Relaxed crystal structures

LiMg2AlS4 (Pmn21), relaxed in r2SCAN:
{"group": "Pmn2_1", "cell": {"a": 7.981, "b": 6.745, "c": 6.344}, "sites": [["Mg", "4b", 0.2525, 0.3266, 0], ["Li", "2a", 0, 0.8399, 0.9965], ["Al", "2a", 0, 0.1732, 0.5013], ["S", "2a", 0, 0.8571, 0.3835], ["S", "2a", 0, 0.1762, 0.8572], ["S", "4b", 0.2354, 0.3257, 0.3871]]}

LiMgAlS3 (Cc), relaxed in r2SCAN:
{"group": "Cc", "cell": {"a": 11.783, "b": 6.806, "c": 6.244, "beta": 90.07}, "sites": [["Mg", "4a", 0, 0.1674, 0], ["Al", "4a", 0.1712, 0.334, 0.5073], ["Li", "4a", 0.833, 0.3406, 0.5005], ["S", "4a", 0.0117, 0.1783, 0.6081], ["S", "4a", 0.1671, 0.3522, 0.1387], ["S", "4a", 0.8257, 0.3202, 0.1148]]}

Li2MgAl2S5 (P21), relaxed in r2SCAN:
{"group": "P2_1", "cell": {"a": 10.404, "b": 6.298, "c": 6.569, "beta": 108.36}, "sites": [["Mg", "2a", 0.0015, 0, 0.1732], ["Al", "2a", 0.2044, 0.0146, 0.7837], ["Al", "2a", 0.4018, -0.0006, 0.3741], ["Li", "2a", 0.5943, -0.0052, 0.9646], ["Li", "2a", 0.7953, -0.0069, 0.5549], ["S", "2a", 0.9897, 0.3894, 0.1788], ["S", "2a", 0.2034, 0.3653, 0.7837], ["S", "2a", 0.4125, 0.3591, 0.3874], ["S", "2a", 0.6127, 0.3843, 0.9574], ["S", "2a", 0.7856, 0.389, 0.5424]]}

Li3Mg2Be2Al3S10 (P21), relaxed in r2SCAN:
{"group": "P2_1", "cell": {"a": 7.703, "b": 6.143, "c": 16.274, "beta": 96.15}, "sites": [["Al", "2a", 0.7158, 0.0024, 0.9299], ["Li", "2a", 0.23, -0.0007, 0.9348], ["Be", "2a", 0.5435, 0.0026, 0.1298], ["Mg", "2a", 0.0426, 0.0002, 0.1356], ["Al", "2a", 0.8366, 0, 0.3275], ["Li", "2a", 0.3384, -0.0013, 0.3338], ["Al", "2a", 0.6351, 0.0004, 0.5312], ["Li", "2a", 0.1253, -0.0075, 0.5366], ["Be", "2a", 0.9256, 0.0017, 0.7327], ["Mg", "2a", 0.4291, -0.0014, 0.7333], ["S", "2a", 0.6982, 0.3704, 0.924], ["S", "2a", 0.2431, 0.3964, 0.9362], ["S", "2a", 0.531, 0.3487, 0.1285], ["S", "2a", 0.0567, 0.4008, 0.1396], ["S", "2a", 0.8603, 0.3668, 0.3225], ["S", "2a", 0.3137, 0.3936, 0.3353], ["S", "2a", 0.6224, 0.3676, 0.525], ["S", "2a", 0.147, 0.3853, 0.5399], ["S", "2a", 0.9354, 0.3478, 0.726], ["S", "2a", 0.418, 0.398, 0.7438]]}

Li2MgSiS4 (Pmn21), relaxed in r2SCAN:
{"group": "Pmn2_1", "cell": {"a": 7.566, "b": 6.814, "c": 6.253}, "sites": [["Li", "4b", 0.255, 0.3309, 0], ["Mg", "2a", 0, 0.8552, 0.9972], ["Si", "2a", 0, 0.1728, 0.5024], ["S", "2a", 0, 0.877, 0.3924], ["S", "2a", 0, 0.1827, 0.8428], ["S", "4b", 0.2285, 0.3249, 0.3887]]}

Li3Mg2Be2Al3S10 (I-42d), relaxed in r2SCAN:
{"group": "I-42d", "cell": {"a": 5.46, "c": 51.12}, "sites": [["Al", "4a", 0, 0, 0], ["Li", "4b", 0, 0, 0.5], ["Li", "8c", 0, 0, 0.0995], ["Be", "8c", 0, 0, 0.2003], ["Mg", "8c", 0, 0, 0.2996], ["Al", "8c", 0, 0, 0.4006], ["S", "16e", 0.213, 0.2628, 0.0254], ["S", "16e", 0.2381, 0.714, 0.0739], ["S", "8d", 0.2749, 0.25, 0.125]]}
